Relaxed structures from a DFT study of a vacancy of Se beside a vacancy of Se across the layer in free-standing monolayer 1T-PtSe2

They can include metastable forms and reference structures, such as a clean host or a free molecule. Learned potentials proposed many of the starting structures, and made any amorphous part.

A slab (Pt64Se126, charge +2), relaxed in r2SCAN+rVV10:
190
Lattice="29.4756 0 0 -14.7378 25.5266 0 0 0 19" pbc="T T F"
Se 24 1.049 8.143
Se 27.746 1.079 8.114
Se 0.043 4.15 8.112
Se 25.819 4.239 8.147
Se -1.804 7.409 8.143
Se 1.858 7.427 8.131
Se 11.077 23.395 8.13
Se 5.431 1.066 8.224
Se 9.163 1.059 8.203
Se 12.876 1.055 8.188
Se 16.581 1.054 8.177
Se 20.286 1.053 8.167
Se 7.308 4.233 8.209
Se 11.019 4.238 8.188
Se 14.73 4.241 8.173
Se 18.436 4.241 8.165
Se 22.137 4.239 8.153
Se 5.502 7.419 8.186
Se 9.187 7.428 8.177
Se 12.883 7.433 8.169
Se 16.585 7.436 8.162
Se 20.284 7.434 8.159
Se 23.977 7.426 8.153
Se -3.664 10.623 8.167
Se 0.01 10.624 8.162
Se 3.682 10.63 8.169
Se 7.355 10.628 8.178
Se 11.043 10.632 8.166
Se 14.738 10.636 8.161
Se 18.433 10.637 8.162
Se 22.125 10.631 8.165
Se -5.518 13.831 8.177
Se -1.837 13.825 8.18
Se 1.842 13.825 8.184
Se 5.52 13.828 8.183
Se 9.203 13.831 8.174
Se 12.894 13.837 8.166
Se 16.584 13.844 8.169
Se 20.272 13.84 8.173
Se -7.371 17.038 8.188
Se -3.687 17.025 8.19
Se -0.002 17.019 8.195
Se 3.682 17.019 8.193
Se 7.364 17.023 8.183
Se 11.053 17.034 8.178
Se 14.738 17.049 8.182
Se 18.419 17.055 8.188
Se -5.54 20.224 8.195
Se -1.85 20.213 8.196
Se 1.84 20.21 8.195
Se 5.528 20.21 8.184
Se 9.215 20.214 8.173
Se 12.906 20.243 8.186
Se -9.231 20.252 8.204
Se 16.568 20.272 8.21
Se -7.399 23.416 8.194
Se -3.705 23.403 8.195
Se -0.007 23.398 8.19
Se 3.689 23.396 8.18
Se 7.384 23.396 8.161
Se -11.103 23.48 8.225
Se 3.579 4.166 8.268
Se 14.762 23.537 8.27
Pt 25.863 0.003 9.442
Pt -1.797 3.165 9.382
Pt 0.034 6.317 9.442
Pt 7.322 0.009 9.532
Pt 11.031 0.007 9.514
Pt 14.733 0.003 9.507
Pt 18.435 0.002 9.496
Pt 22.142 0.003 9.475
Pt 0.087 0.151 9.503
Pt 1.756 3.04 9.497
Pt 9.176 3.188 9.524
Pt 12.883 3.189 9.503
Pt 16.585 3.188 9.493
Pt 20.287 3.184 9.485
Pt 23.996 3.182 9.467
Pt -3.653 6.346 9.467
Pt 3.67 6.355 9.5
Pt 7.348 6.372 9.518
Pt 11.041 6.375 9.501
Pt 14.737 6.377 9.489
Pt 18.434 6.375 9.484
Pt 22.129 6.369 9.479
Pt -1.827 9.54 9.476
Pt 1.844 9.549 9.482
Pt -5.509 9.556 9.485
Pt 5.52 9.561 9.5
Pt 9.205 9.567 9.495
Pt 12.894 9.569 9.485
Pt 16.585 9.57 9.482
Pt 20.276 9.566 9.484
Pt 0.001 12.749 9.499
Pt -7.364 12.761 9.493
Pt -3.68 12.752 9.496
Pt 3.683 12.755 9.504
Pt 7.367 12.76 9.5
Pt 11.053 12.764 9.489
Pt 14.74 12.766 9.485
Pt 18.426 12.766 9.489
Pt -9.216 15.966 9.503
Pt -5.532 15.957 9.507
Pt -1.846 15.951 9.511
Pt 1.84 15.951 9.514
Pt 5.527 15.954 9.511
Pt 9.213 15.957 9.5
Pt 12.897 15.962 9.495
Pt 16.579 15.968 9.501
Pt -0.005 19.148 9.518
Pt 3.686 19.148 9.514
Pt -11.068 19.177 9.525
Pt -7.386 19.161 9.514
Pt -3.696 19.151 9.516
Pt 7.375 19.15 9.504
Pt 11.06 19.157 9.5
Pt 14.736 19.169 9.518
Pt -5.549 22.349 9.52
Pt -1.853 22.342 9.516
Pt 1.843 22.341 9.511
Pt 5.54 22.342 9.499
Pt 9.232 22.346 9.482
Pt -9.242 22.372 9.533
Pt 12.911 22.362 9.5
Pt 3.639 0.026 9.618
Pt 5.455 3.188 9.557
Pt -12.929 22.4 9.558
Se 1.819 5.18 10.731
Se 13.001 24.551 10.732
Se 11.032 2.138 10.833
Se 14.737 2.137 10.822
Se 18.441 2.136 10.812
Se 22.155 2.132 10.796
Se 25.887 2.124 10.776
Se -1.792 5.237 10.776
Se 9.196 5.321 10.838
Se 12.892 5.321 10.819
Se 16.588 5.32 10.81
Se 20.285 5.314 10.805
Se 23.979 5.301 10.806
Se 0.013 8.445 10.79
Se -3.664 8.465 10.796
Se 3.674 8.474 10.814
Se 7.365 8.503 10.826
Se 11.052 8.508 10.815
Se 14.74 8.508 10.805
Se 18.43 8.504 10.803
Se 22.12 8.493 10.805
Se -5.524 11.679 10.812
Se -1.839 11.662 10.811
Se 1.842 11.668 10.817
Se 5.527 11.683 10.822
Se 9.216 11.694 10.817
Se 12.898 11.698 10.806
Se 16.582 11.698 10.805
Se 20.267 11.692 10.81
Se -7.378 14.886 10.822
Se -3.692 14.877 10.827
Se -0.004 14.874 10.831
Se 3.686 14.88 10.834
Se 7.377 14.886 10.826
Se 11.06 14.889 10.817
Se 14.738 14.892 10.815
Se 18.417 14.892 10.819
Se -9.231 18.094 10.833
Se -5.545 18.087 10.834
Se -1.853 18.08 10.837
Se 1.842 18.081 10.839
Se 5.537 18.085 10.834
Se 9.226 18.089 10.822
Se 12.898 18.088 10.831
Se 16.57 18.093 10.838
Se -7.397 21.291 10.846
Se -3.703 21.283 10.84
Se -0.004 21.282 10.837
Se 3.697 21.284 10.831
Se 7.393 21.29 10.823
Se 11.078 21.298 10.814
Se -5.557 24.478 10.846
Se -1.856 24.476 10.834
Se 1.85 24.476 10.827
Se 5.561 24.479 10.811
Se 9.272 24.484 10.79
Se 3.572 2.112 10.886
Se 7.318 2.142 10.856
Se 5.503 5.322 10.869
Se -11.091 21.308 10.857
Se 14.722 21.29 10.87
Se -9.238 24.479 10.853
Se -12.938 24.567 10.888

A slab (Pt25Se48, charge +1, net moment 1 μB), relaxed in rev-vdW-DF2:
73
Lattice="18.5935 0 0 -9.2967 16.1024 0 0 0 19" pbc="T T F"
Se 16.843 1.098 8.128
Se 0.033 4.187 8.128
Se 1.867 7.489 8.134
Se 0 10.73 8.149
Se 1.864 13.957 8.15
Se 5.604 13.961 8.135
Se 5.497 1.076 8.207
Se 9.274 1.076 8.188
Se 13.05 1.072 8.157
Se 3.625 4.199 8.247
Se 7.401 4.279 8.219
Se 11.145 4.291 8.197
Se 14.881 4.29 8.169
Se -1.841 7.485 8.157
Se 5.563 7.495 8.199
Se 9.288 7.52 8.212
Se 13.012 7.525 8.197
Se 3.725 10.731 8.154
Se -3.732 10.754 8.188
Se 7.447 10.758 8.2
Se 11.151 10.774 8.218
Se -5.621 14.024 8.207
Se -1.877 13.965 8.167
Se 9.331 14.084 8.247
Pt 14.94 0.01 9.45
Pt -1.819 3.197 9.406
Pt 0.024 6.379 9.449
Pt 7.407 0.003 9.508
Pt 11.17 0.006 9.471
Pt 0.094 0.161 9.5
Pt 1.767 3.058 9.5
Pt 5.513 3.21 9.549
Pt 9.283 3.214 9.527
Pt 13.045 3.218 9.49
Pt -3.701 6.416 9.49
Pt 3.695 6.4 9.498
Pt 7.423 6.434 9.533
Pt 11.158 6.44 9.526
Pt -1.858 9.646 9.471
Pt 1.861 9.645 9.464
Pt -5.579 9.677 9.527
Pt 5.578 9.662 9.498
Pt 9.295 9.678 9.533
Pt -7.461 12.943 9.549
Pt -3.736 12.907 9.508
Pt -0.002 12.883 9.471
Pt 3.734 12.889 9.465
Pt 7.461 12.923 9.499
Pt 3.678 0.024 9.593
Se 7.403 2.148 10.841
Se 11.179 2.145 10.81
Se 14.955 2.144 10.791
Se 1.825 5.24 10.751
Se -1.817 5.299 10.791
Se 9.293 5.366 10.848
Se 13.032 5.358 10.831
Se 0.006 8.549 10.779
Se -3.705 8.569 10.809
Se 3.709 8.565 10.797
Se 7.431 8.592 10.843
Se 11.156 8.593 10.848
Se -5.596 11.837 10.841
Se -1.856 11.797 10.8
Se 1.868 11.803 10.786
Se 5.593 11.828 10.798
Se -3.725 15.032 10.829
Se 0.011 15.031 10.801
Se 3.755 15.043 10.779
Se 7.531 15.123 10.752
Se 3.611 2.122 10.872
Se 5.552 5.363 10.863
Se 9.289 11.833 10.863
Se -7.47 15.134 10.872

A slab (Pt64Se126, charge +1, net moment 1 μB), relaxed in r2SCAN+rVV10:
190
Lattice="29.4756 0 0 -14.7378 25.5266 0 0 0 19" pbc="T T F"
Se 24.004 1.058 8.141
Se 27.758 1.084 8.108
Se 0.044 4.135 8.107
Se -1.81 7.4 8.139
Se 1.854 7.405 8.125
Se 0.007 10.613 8.141
Se 7.393 23.405 8.143
Se 11.094 23.41 8.127
Se 5.426 1.069 8.216
Se 9.162 1.065 8.199
Se 12.876 1.065 8.183
Se 16.581 1.064 8.173
Se 20.287 1.063 8.161
Se 7.303 4.229 8.221
Se 11.018 4.244 8.204
Se 18.434 4.25 8.182
Se 22.138 4.243 8.168
Se 25.824 4.235 8.153
Se 14.729 4.25 8.191
Se 5.496 7.402 8.193
Se 9.183 7.425 8.203
Se 12.882 7.437 8.201
Se 16.581 7.441 8.196
Se 20.28 7.436 8.186
Se 23.974 7.423 8.168
Se -3.673 10.617 8.16
Se 3.684 10.616 8.156
Se 7.358 10.619 8.185
Se 11.045 10.63 8.195
Se 14.736 10.637 8.2
Se 18.426 10.637 8.196
Se 22.117 10.628 8.182
Se -5.527 13.826 8.172
Se -1.842 13.818 8.155
Se 1.844 13.817 8.153
Se 5.527 13.82 8.166
Se 9.211 13.827 8.183
Se 12.897 13.837 8.196
Se 16.58 13.844 8.202
Se 20.263 13.837 8.192
Se -7.38 17.034 8.184
Se -3.692 17.021 8.164
Se -0.002 17.016 8.155
Se 3.687 17.016 8.157
Se 7.375 17.021 8.166
Se 11.063 17.036 8.186
Se 14.742 17.053 8.205
Se 18.414 17.054 8.205
Se -5.545 20.223 8.174
Se -1.852 20.214 8.161
Se 1.843 20.211 8.155
Se 5.537 20.212 8.154
Se 9.229 20.219 8.158
Se -9.237 20.25 8.2
Se 12.918 20.257 8.195
Se 16.569 20.278 8.223
Se -7.404 23.42 8.181
Se -3.707 23.408 8.173
Se -0.007 23.404 8.164
Se 3.693 23.403 8.156
Se -11.109 23.483 8.216
Se 3.572 4.143 8.252
Se 14.778 23.552 8.253
Pt 25.876 0.015 9.437
Pt -1.783 3.156 9.394
Pt 0.03 6.301 9.435
Pt 7.315 0.01 9.522
Pt 11.029 0.006 9.503
Pt 14.733 0.002 9.494
Pt 18.437 0.002 9.484
Pt 22.147 0.006 9.467
Pt 0.116 0.198 9.501
Pt 1.728 2.991 9.5
Pt 9.171 3.185 9.532
Pt 12.881 3.189 9.514
Pt 16.585 3.189 9.503
Pt 20.289 3.185 9.494
Pt 24.003 3.181 9.477
Pt -3.649 6.34 9.476
Pt 3.652 6.325 9.498
Pt 7.338 6.363 9.532
Pt 11.035 6.373 9.526
Pt 14.734 6.377 9.519
Pt 18.433 6.376 9.511
Pt 22.131 6.368 9.499
Pt -1.827 9.535 9.465
Pt 1.841 9.536 9.463
Pt 5.512 9.548 9.498
Pt -5.509 9.554 9.494
Pt 9.199 9.563 9.516
Pt 12.89 9.569 9.521
Pt 16.583 9.571 9.52
Pt 20.275 9.566 9.511
Pt -3.679 12.749 9.483
Pt 0.002 12.743 9.47
Pt 3.682 12.748 9.48
Pt -7.365 12.761 9.503
Pt 7.365 12.756 9.498
Pt 11.051 12.764 9.513
Pt 14.738 12.769 9.522
Pt 18.424 12.768 9.519
Pt -1.844 15.949 9.479
Pt 1.842 15.948 9.476
Pt -9.216 15.968 9.515
Pt -5.531 15.957 9.494
Pt 5.529 15.953 9.485
Pt 9.215 15.961 9.499
Pt 12.898 15.969 9.518
Pt 16.578 15.974 9.528
Pt -0.002 19.146 9.478
Pt 3.69 19.148 9.476
Pt -11.068 19.183 9.533
Pt -7.386 19.163 9.504
Pt -3.695 19.151 9.487
Pt 7.381 19.155 9.481
Pt 11.068 19.17 9.5
Pt 14.739 19.181 9.534
Pt -5.551 22.35 9.498
Pt -1.853 22.342 9.487
Pt 1.846 22.34 9.479
Pt 5.545 22.344 9.471
Pt -9.247 22.377 9.522
Pt 9.242 22.355 9.466
Pt 12.928 22.392 9.5
Pt 3.625 0.034 9.605
Pt 5.442 3.176 9.562
Pt -12.925 22.416 9.563
Se 1.803 5.166 10.746
Se 13.008 24.573 10.748
Se 11.031 2.128 10.837
Se 14.736 2.127 10.825
Se 18.441 2.126 10.815
Se 22.156 2.126 10.799
Se 25.891 2.121 10.783
Se -1.787 5.235 10.782
Se 12.887 5.314 10.842
Se 16.587 5.313 10.833
Se 20.287 5.309 10.824
Se 23.984 5.298 10.817
Se 0.011 8.439 10.775
Se -3.659 8.467 10.798
Se 3.662 8.46 10.802
Se 7.351 8.498 10.84
Se 11.043 8.505 10.844
Se 14.737 8.506 10.842
Se 18.432 8.503 10.836
Se 22.125 8.494 10.824
Se -5.516 11.683 10.814
Se -1.834 11.664 10.792
Se 1.838 11.665 10.793
Se 5.517 11.681 10.812
Se 9.205 11.696 10.831
Se 12.893 11.701 10.841
Se 16.582 11.701 10.843
Se 20.272 11.696 10.833
Se -7.369 14.892 10.825
Se -3.683 14.88 10.806
Se 0 14.874 10.795
Se 3.683 14.88 10.802
Se 7.369 14.89 10.815
Se 11.053 14.897 10.832
Se 14.736 14.901 10.845
Se 18.422 14.9 10.843
Se -9.223 18.101 10.837
Se -5.537 18.089 10.816
Se -1.846 18.08 10.801
Se 1.844 18.08 10.797
Se 5.535 18.088 10.802
Se 9.222 18.098 10.813
Se 12.896 18.102 10.842
Se -7.394 21.294 10.83
Se -3.7 21.281 10.812
Se -0.001 21.276 10.802
Se 3.698 21.281 10.796
Se 7.397 21.293 10.794
Se 11.085 21.316 10.804
Se -9.243 24.482 10.846
Se -5.558 24.474 10.83
Se -1.855 24.468 10.815
Se 1.851 24.467 10.806
Se 5.562 24.474 10.793
Se 9.277 24.488 10.777
Se 3.561 2.106 10.892
Se 7.314 2.132 10.858
Se 5.486 5.308 10.871
Se 9.187 5.313 10.855
Se 16.573 18.105 10.856
Se -11.085 21.317 10.859
Se 14.726 21.312 10.873
Se -12.939 24.581 10.893

A slab (Pt25Se48), relaxed in rev-vdW-DF2:
73
Lattice="18.5935 0 0 -9.2967 16.1024 0 0 0 19" pbc="T T F"
Se 16.856 1.1 8.119
Se 0.038 4.175 8.119
Se 1.867 7.473 8.132
Se -0.002 10.726 8.133
Se 3.733 10.727 8.142
Se 1.866 13.961 8.133
Se 5.618 13.969 8.132
Se 5.489 1.082 8.206
Se 9.272 1.084 8.185
Se 13.053 1.08 8.154
Se 3.623 4.185 8.232
Se 7.402 4.281 8.234
Se 11.144 4.294 8.214
Se 14.883 4.289 8.169
Se -1.846 7.479 8.154
Se 5.564 7.489 8.209
Se 9.287 7.52 8.237
Se 13.009 7.525 8.214
Se -3.74 10.75 8.185
Se 7.452 10.76 8.209
Se 11.15 10.772 8.233
Se -5.63 14.029 8.206
Se -1.884 13.97 8.158
Se 9.343 14.091 8.23
Pt 14.953 0.017 9.441
Pt -1.798 3.185 9.416
Pt 0.024 6.365 9.441
Pt 1.861 9.64 9.448
Pt 3.739 12.891 9.448
Pt 7.4 0.006 9.5
Pt 11.171 0.007 9.461
Pt 0.113 0.196 9.5
Pt 1.746 3.024 9.501
Pt 9.282 3.213 9.538
Pt 13.053 3.215 9.5
Pt -3.695 6.411 9.5
Pt 3.682 6.378 9.5
Pt 11.159 6.439 9.546
Pt -1.858 9.645 9.461
Pt -5.58 9.678 9.538
Pt 5.578 9.662 9.5
Pt -3.742 12.912 9.5
Pt -0.003 12.884 9.453
Pt 7.474 12.946 9.499
Pt 3.657 0.036 9.583
Pt 5.5 3.203 9.559
Pt 7.417 6.432 9.551
Pt 9.295 9.683 9.551
Pt -7.461 12.958 9.558
Se 7.4 2.141 10.846
Se 11.18 2.136 10.814
Se 14.964 2.139 10.793
Se 1.813 5.232 10.769
Se -1.808 5.294 10.794
Se 13.04 5.353 10.841
Se -3.697 8.572 10.814
Se 0.006 8.551 10.766
Se 3.704 8.563 10.79
Se -5.591 11.844 10.845
Se -1.853 11.798 10.786
Se 1.869 11.803 10.762
Se 5.592 11.834 10.79
Se -3.727 15.033 10.83
Se 0.013 15.028 10.786
Se 3.754 15.042 10.766
Se 7.533 15.137 10.768
Se 3.597 2.12 10.881
Se 5.538 5.354 10.868
Se 9.29 5.362 10.867
Se 7.423 8.596 10.857
Se 11.158 8.597 10.866
Se 9.289 11.85 10.867
Se -7.475 15.147 10.88

A slab (Pt64Se126), relaxed in r2SCAN+rVV10:
190
Lattice="29.4756 0 0 -14.7378 25.5266 0 0 0 19" pbc="T T F"
Se 24.006 1.067 8.136
Se 27.772 1.09 8.1
Se 0.047 4.121 8.102
Se -1.816 7.393 8.137
Se 1.851 7.386 8.123
Se 0.005 10.606 8.131
Se 3.686 10.606 8.15
Se -1.844 13.814 8.144
Se 1.845 13.812 8.139
Se -0.002 17.014 8.139
Se 3.691 17.014 8.141
Se -1.852 20.214 8.147
Se 1.845 20.212 8.139
Se 5.541 20.214 8.139
Se 9.238 20.222 8.149
Se 3.694 23.407 8.144
Se 7.398 23.41 8.131
Se 11.109 23.421 8.122
Se 5.422 1.073 8.214
Se 9.162 1.07 8.198
Se 12.877 1.07 8.183
Se 16.581 1.069 8.171
Se 20.286 1.07 8.157
Se 3.57 4.123 8.238
Se 7.299 4.225 8.235
Se 11.017 4.246 8.216
Se 22.139 4.246 8.178
Se 25.827 4.234 8.156
Se 14.727 4.255 8.201
Se 18.433 4.254 8.191
Se 5.49 7.387 8.202
Se 9.179 7.42 8.221
Se 12.879 7.438 8.219
Se 16.579 7.444 8.212
Se 20.279 7.437 8.2
Se 23.973 7.421 8.179
Se -3.678 10.614 8.158
Se 7.358 10.612 8.191
Se 11.044 10.628 8.212
Se 14.734 10.638 8.22
Se 18.423 10.637 8.212
Se 22.112 10.627 8.191
Se -5.531 13.823 8.171
Se 5.531 13.815 8.159
Se 9.214 13.825 8.189
Se 12.898 13.839 8.212
Se 16.578 13.845 8.219
Se 20.259 13.835 8.201
Se -7.384 17.031 8.183
Se -3.694 17.019 8.155
Se 7.381 17.02 8.159
Se 11.069 17.039 8.191
Se 14.743 17.058 8.22
Se 18.411 17.053 8.216
Se -9.241 20.248 8.198
Se -5.548 20.222 8.165
Se 12.928 20.27 8.202
Se 16.571 20.283 8.234
Se -7.408 23.422 8.174
Se -3.707 23.411 8.165
Se -0.006 23.407 8.155
Se -11.114 23.486 8.213
Se 14.794 23.562 8.235
Pt 25.889 0.026 9.427
Pt -1.763 3.145 9.407
Pt 0.027 6.284 9.428
Pt 7.308 0.012 9.515
Pt 11.027 0.005 9.5
Pt 14.733 0.002 9.49
Pt 18.439 0.003 9.478
Pt 22.151 0.008 9.459
Pt 0.14 0.241 9.498
Pt 1.703 2.95 9.503
Pt 9.167 3.183 9.54
Pt 12.879 3.188 9.521
Pt 16.584 3.189 9.509
Pt 20.291 3.185 9.499
Pt 24.01 3.179 9.484
Pt -3.644 6.335 9.484
Pt 3.635 6.296 9.5
Pt 7.329 6.355 9.547
Pt 11.031 6.371 9.543
Pt 14.732 6.378 9.534
Pt 18.432 6.376 9.524
Pt 22.133 6.366 9.512
Pt -1.827 9.53 9.46
Pt 1.839 9.525 9.453
Pt 5.506 9.536 9.5
Pt -5.509 9.552 9.499
Pt 9.195 9.559 9.53
Pt 12.887 9.569 9.54
Pt 16.581 9.572 9.538
Pt 20.274 9.566 9.524
Pt -3.678 12.748 9.478
Pt 0.002 12.739 9.457
Pt 3.681 12.742 9.469
Pt -7.365 12.76 9.509
Pt 7.363 12.753 9.5
Pt 11.05 12.765 9.526
Pt 14.736 12.772 9.54
Pt 18.423 12.77 9.534
Pt -1.843 15.947 9.466
Pt 1.844 15.946 9.459
Pt -9.217 15.97 9.521
Pt -5.531 15.957 9.49
Pt 5.53 15.952 9.474
Pt 9.217 15.965 9.5
Pt 12.899 15.975 9.53
Pt 16.578 15.979 9.542
Pt -0.001 19.145 9.462
Pt 3.693 19.148 9.459
Pt -11.068 19.187 9.54
Pt -7.387 19.165 9.5
Pt -3.694 19.151 9.475
Pt 7.385 19.158 9.469
Pt 11.074 19.181 9.5
Pt 14.741 19.193 9.547
Pt -1.852 22.341 9.476
Pt 1.848 22.34 9.466
Pt 5.549 22.346 9.457
Pt -9.252 22.383 9.515
Pt -5.553 22.351 9.488
Pt 9.251 22.363 9.452
Pt 12.945 22.422 9.499
Pt 3.605 0.046 9.593
Pt 5.429 3.165 9.573
Pt -12.922 22.433 9.571
Se 11.031 2.121 10.842
Se 14.737 2.121 10.828
Se 18.441 2.121 10.817
Se 22.156 2.121 10.801
Se 25.896 2.118 10.786
Se -1.782 5.231 10.786
Se 1.786 5.155 10.764
Se 16.586 5.31 10.845
Se 20.287 5.306 10.835
Se 23.989 5.295 10.825
Se 0.009 8.434 10.765
Se 3.652 8.448 10.798
Se -3.655 8.469 10.801
Se 22.128 8.496 10.835
Se -5.512 11.687 10.817
Se -1.831 11.664 10.784
Se 1.837 11.659 10.779
Se 5.511 11.678 10.808
Se 9.199 11.697 10.841
Se 20.274 11.698 10.845
Se -7.364 14.895 10.828
Se -3.679 14.882 10.798
Se 0.002 14.873 10.78
Se 3.682 14.879 10.787
Se 7.366 14.892 10.811
Se 11.049 14.902 10.84
Se -9.217 18.103 10.842
Se -5.532 18.091 10.809
Se -1.843 18.08 10.787
Se 1.846 18.079 10.78
Se 5.536 18.089 10.787
Se 9.222 18.105 10.808
Se 12.894 18.111 10.85
Se -7.393 21.296 10.821
Se -3.699 21.28 10.799
Se 0.001 21.274 10.787
Se 3.701 21.279 10.78
Se 7.401 21.297 10.779
Se 11.09 21.331 10.797
Se -9.247 24.483 10.843
Se -5.559 24.472 10.821
Se -1.853 24.463 10.809
Se 1.853 24.462 10.798
Se 5.563 24.471 10.784
Se 9.281 24.493 10.765
Se 13.01 24.595 10.762
Se 3.546 2.1 10.9
Se 7.311 2.124 10.864
Se 5.471 5.297 10.878
Se 9.182 5.307 10.869
Se 12.886 5.31 10.855
Se 7.342 8.495 10.85
Se 11.039 8.504 10.861
Se 14.735 8.506 10.861
Se 18.432 8.503 10.852
Se 12.889 11.703 10.858
Se 16.582 11.703 10.861
Se 14.735 14.906 10.861
Se 18.424 14.903 10.855
Se 16.575 18.112 10.868
Se -11.079 21.324 10.863
Se 14.729 21.331 10.877
Se -12.942 24.596 10.897

A slab (Pt25Se48, charge -1, net moment 1 μB), relaxed in rev-vdW-DF2:
73
Lattice="18.5935 0 0 -9.2967 16.1024 0 0 0 19" pbc="T T F"
Se 1.864 7.478 8.144
Se -0.003 10.728 8.135
Se 1.863 13.961 8.135
Se 5.612 13.97 8.144
Se 5.494 1.082 8.198
Se 9.272 1.089 8.18
Se 13.048 1.083 8.158
Se 16.848 1.085 8.157
Se 0.046 4.19 8.157
Se 3.684 4.232 8.189
Se 7.423 4.287 8.222
Se 11.146 4.295 8.212
Se 14.872 4.295 8.163
Se -1.852 7.481 8.158
Se 5.568 7.485 8.2
Se 9.292 7.517 8.232
Se 13.01 7.522 8.212
Se -3.744 10.748 8.179
Se 3.735 10.726 8.15
Se 7.458 10.758 8.2
Se 11.155 10.751 8.222
Se -5.627 14.023 8.199
Se -1.885 13.97 8.156
Se 9.333 14.017 8.189
Pt -1.795 3.183 9.437
Pt 7.398 0.007 9.494
Pt 11.166 0.007 9.463
Pt 14.934 0.013 9.46
Pt 0.08 0.135 9.504
Pt 1.782 3.084 9.503
Pt 5.52 3.207 9.54
Pt 9.287 3.213 9.537
Pt 13.054 3.214 9.505
Pt -3.694 6.41 9.505
Pt 0.018 6.384 9.461
Pt 3.685 6.383 9.5
Pt 7.422 6.432 9.545
Pt 11.161 6.438 9.545
Pt -1.861 9.65 9.463
Pt 1.86 9.644 9.456
Pt -5.577 9.673 9.537
Pt 5.578 9.661 9.5
Pt 9.297 9.679 9.545
Pt -7.455 12.939 9.541
Pt -3.744 12.912 9.494
Pt -0.005 12.885 9.455
Pt 3.734 12.891 9.456
Pt 7.471 12.94 9.5
Pt 3.652 0.038 9.565
Se 3.609 2.135 10.846
Se 7.406 2.137 10.843
Se 11.18 2.132 10.82
Se 14.957 2.138 10.802
Se -1.811 5.3 10.802
Se 1.824 5.303 10.81
Se 13.041 5.353 10.843
Se -3.693 8.574 10.82
Se 0.001 8.572 10.778
Se 3.698 8.565 10.8
Se -5.585 11.841 10.843
Se -1.854 11.8 10.788
Se 1.864 11.806 10.768
Se 5.588 11.838 10.8
Se -3.717 15.027 10.836
Se 0.01 15.028 10.788
Se 3.734 15.036 10.778
Se -7.483 15.13 10.847
Se 7.476 15.092 10.81
Se 5.544 5.353 10.856
Se 9.293 5.361 10.865
Se 7.421 8.597 10.851
Se 11.159 8.594 10.865
Se 9.292 11.845 10.857
